Relaxed structures: Im-3m Li(110) on I4/mcm W2B(101)

12 cells of Li(110) on 5 of W2B(101), with [1-11] along [1-3-1]; the film is strained by +0.8% and −2.0% in the plane and +0.7% along its normal. The learned potential PET-MAD placed the film on the substrate, for up to three pairs of terminations. DFT then relaxed up to 6 Å on each side of the interface, with the rest of the substrate held and the rest of the film rigid, and the same atoms of each slab alone.

The interface (B35Li60W70), relaxed in r2SCAN+rVV10:
165
Lattice="-7.9337 4.4143 0 -7.0482 -8.8286 0 0 0 35.84" pbc="T T F"
W -13.93 -4.921 6.721
W -9.347 -4.921 6.721
W -4.764 -4.921 6.721
W -8.115 -0.507 6.721
W -3.532 -0.507 6.721
B -9.508 -7.204 6.831
B -12.859 -2.789 6.831
B -8.275 -2.789 6.831
B -3.692 -2.789 6.831
B -7.043 1.625 6.831
W -7.178 -6.675 7.118
W -10.529 -2.261 7.118
W -5.945 -2.261 7.118
W -9.296 2.154 7.118
W -4.713 2.154 7.118
W -11.764 -4.295 8.271
W -7.181 -4.295 8.271
W -10.532 0.12 8.271
W -5.949 0.12 8.271
W -1.365 0.12 8.271
B -14.056 -3.669 8.697
B -9.473 -3.669 8.697
B -4.89 -3.669 8.697
B -8.241 0.745 8.697
B -3.658 0.745 8.697
W -9.537 -6.046 8.954
W -4.954 -6.046 8.954
W -8.304 -1.631 8.954
W -3.721 -1.631 8.954
W -7.072 2.783 8.954
W -7.272 -6.682 10.171
W -10.623 -2.268 10.171
W -6.04 -2.268 10.171
W -9.391 2.146 10.171
W -4.807 2.146 10.171
B -10.701 -4.63 10.446
B -6.118 -4.63 10.446
B -9.469 -0.216 10.446
B -4.886 -0.216 10.446
B -0.302 -0.216 10.446
W -12.975 -4.064 10.741
W -8.392 -4.064 10.741
W -3.809 -4.064 10.741
W -7.16 0.35 10.741
W -2.577 0.35 10.741
W -9.609 -6.11 11.968
W -5.026 -6.11 11.968
W -8.377 -1.695 11.968
W -3.793 -1.695 11.968
W -7.144 2.719 11.968
B -11.901 -5.554 12.256
B -7.318 -5.554 12.256
B -10.668 -1.14 12.256
B -6.085 -1.14 12.256
B -1.502 -1.14 12.256
W -7.399 -7.911 12.544
W -10.749 -3.496 12.544
W -6.166 -3.496 12.544
W -9.517 0.918 12.544
W -4.934 0.918 12.544
W -13.049 -4.107 13.786
W -8.469 -4.113 13.788
W -3.886 -4.117 13.785
W -7.236 0.3 13.782
W -2.649 0.305 13.784
B -8.503 -6.444 14.013
B -11.857 -2.036 14.023
B -7.278 -2.041 14.023
B -2.691 -2.038 14.008
B -6.039 2.384 14.006
W -10.804 -5.932 14.374
W -6.222 -5.931 14.374
W -9.579 -1.52 14.37
W -4.994 -1.523 14.363
W -8.339 2.895 14.362
W -7.515 -7.964 15.544
W -9.631 0.857 15.549
W -5.049 0.86 15.53
W -10.866 -3.553 15.56
W -6.274 -3.556 15.558
B -8.626 -3.039 15.941
B -4.035 -3.046 15.942
B -7.391 1.37 15.943
B -13.211 -3.043 15.964
B -2.81 1.363 15.959
W -13.174 -5.392 16.167
W -8.602 -5.39 16.186
W -11.952 -0.974 16.192
W -7.367 -0.975 16.177
W -2.777 -0.986 16.157
W -10.932 -5.963 17.405
W -6.343 -5.938 17.404
W -9.68 -1.533 17.407
W -5.088 -1.515 17.362
W -8.461 2.905 17.362
B -14.223 -3.841 17.525
B -3.821 0.551 17.506
B -9.659 -3.864 17.559
B -5.086 -3.842 17.596
B -8.415 0.576 17.553
W -7.372 -3.403 17.84
W -2.771 -3.428 17.839
W -6.118 1.028 17.821
W -8.579 -7.836 17.85
W -11.935 -3.416 17.862
Li -2.876 -1.072 19.072
Li -12.118 -0.982 19.112
Li -7.444 -0.989 19.131
Li -6.461 3.421 19.073
Li -8.798 -5.495 19.173
Li -4.02 1.045 19.632
Li -8.436 1.499 19.642
Li -6.248 -7.482 19.659
Li -9.603 -3.071 19.67
Li -4.992 -2.768 19.718
Li -11.363 -5.195 20.198
Li -6.622 -4.772 20.219
Li -9.976 -0.643 20.695
Li -1.183 -0.028 20.862
Li -6.331 0.637 21.477
Li -12.208 -2.703 21.602
Li -7.294 -2.427 21.787
Li -4.072 -1.209 21.968
Li -6.448 3.481 22.091
Li -7.312 -6.35 22.196
Li -9.683 -4.275 22.216
Li -4.459 -4.184 22.197
Li -3.26 1.691 22.155
Li -9.453 1.806 22.158
Li -8.956 -6.44 24.427
Li -11.6 -4.969 24.427
Li -5.871 -4.969 24.427
Li -14.245 -3.497 24.427
Li -8.516 -3.497 24.427
Li -11.16 -2.026 24.427
Li -5.431 -2.026 24.427
Li -8.076 -0.554 24.427
Li -2.347 -0.554 24.427
Li -10.721 0.917 24.427
Li -4.992 0.917 24.427
Li -7.636 2.389 24.427
Li -7.408 -5.712 26.856
Li -10.052 -4.241 26.856
Li -4.324 -4.241 26.856
Li -12.697 -2.77 26.856
Li -6.968 -2.77 26.856
Li -9.613 -1.298 26.856
Li -3.884 -1.298 26.856
Li -6.528 0.173 26.856
Li -0.799 0.173 26.856
Li -9.173 1.645 26.856
Li -3.444 1.645 26.856
Li -6.088 3.116 26.856
Li -8.954 -6.441 29.232
Li -11.598 -4.97 29.232
Li -5.869 -4.97 29.232
Li -14.243 -3.498 29.232
Li -8.514 -3.498 29.232
Li -11.159 -2.027 29.232
Li -5.43 -2.027 29.232
Li -8.074 -0.555 29.232
Li -2.345 -0.555 29.232
Li -10.719 0.916 29.232
Li -4.99 0.916 29.232
Li -7.635 2.388 29.232

The strained slab of Im-3m Li(110) alone (Li60), relaxed in r2SCAN+rVV10:
60
Lattice="-7.9337 4.4143 0 -7.0482 -8.8286 0 0 0 23.04" pbc="T T F"
Li -6.324 -7.901 6.718
Li -8.969 -6.429 6.718
Li -11.614 -4.958 6.718
Li -5.885 -4.958 6.718
Li -8.529 -3.487 6.718
Li -2.8 -3.487 6.718
Li -11.174 -2.015 6.718
Li -5.445 -2.015 6.718
Li -8.09 -0.544 6.718
Li -2.361 -0.544 6.718
Li -5.005 0.928 6.718
Li -7.65 2.399 6.718
Li -7.424 -5.698 9.092
Li -10.069 -4.226 9.092
Li -4.34 -4.226 9.092
Li -12.713 -2.755 9.092
Li -6.984 -2.755 9.092
Li -9.629 -1.284 9.092
Li -3.9 -1.284 9.092
Li -6.545 0.188 9.092
Li -0.816 0.188 9.092
Li -9.189 1.659 9.092
Li -3.46 1.659 9.092
Li -6.105 3.131 9.092
Li -6.325 -7.902 11.517
Li -8.97 -6.43 11.517
Li -11.615 -4.959 11.517
Li -5.886 -4.959 11.517
Li -8.53 -3.487 11.517
Li -2.801 -3.487 11.517
Li -11.175 -2.016 11.517
Li -5.446 -2.016 11.517
Li -8.091 -0.544 11.517
Li -2.362 -0.544 11.517
Li -5.006 0.927 11.517
Li -7.651 2.398 11.517
Li -7.422 -5.702 13.946
Li -10.067 -4.231 13.946
Li -4.338 -4.231 13.946
Li -12.712 -2.76 13.946
Li -6.983 -2.76 13.946
Li -9.627 -1.288 13.946
Li -3.898 -1.288 13.946
Li -6.543 0.183 13.946
Li -0.814 0.183 13.946
Li -9.188 1.655 13.946
Li -3.458 1.655 13.946
Li -6.103 3.126 13.946
Li -6.324 -7.902 16.322
Li -8.968 -6.431 16.322
Li -11.613 -4.96 16.322
Li -5.884 -4.96 16.322
Li -8.529 -3.488 16.322
Li -2.8 -3.488 16.322
Li -11.173 -2.017 16.322
Li -5.444 -2.017 16.322
Li -8.089 -0.545 16.322
Li -2.36 -0.545 16.322
Li -5.005 0.926 16.322
Li -7.649 2.398 16.322
